Relaxed point defects in LaPdGe3 (I4mm)

Each is one defect in a periodic cell, named by the atoms that it adds and removes. Nearby atoms may have rearranged, and its site needn't be the most stable one. Unless it was free, the lattice is the bulk crystal's, which may come from another functional.

One interstitial H atom (Ge6HLa2Pd2), relaxed in r2SCAN with the lattice free:
11
Lattice="4.6129 -4.6387 0.0635 6.9164 -6.892 -4.7574 4.6187 4.6443 -0.0583" pbc="T T T"
La 11.485 -6.9 -4.753
La 11.573 -2.34 -4.718
Pd 9.22 -4.635 -3.268
Pd 13.878 -4.672 -3.244
Ge 6.931 -4.303 -2.395
Ge 6.937 -0.124 -2.36
Ge 4.495 -2.321 -2.262
Ge 9.394 -2.312 -2.232
Ge 6.96 2.038 -0.969
H 6.934 -5.128 -0.938
Ge 6.899 -2.222 -0.928
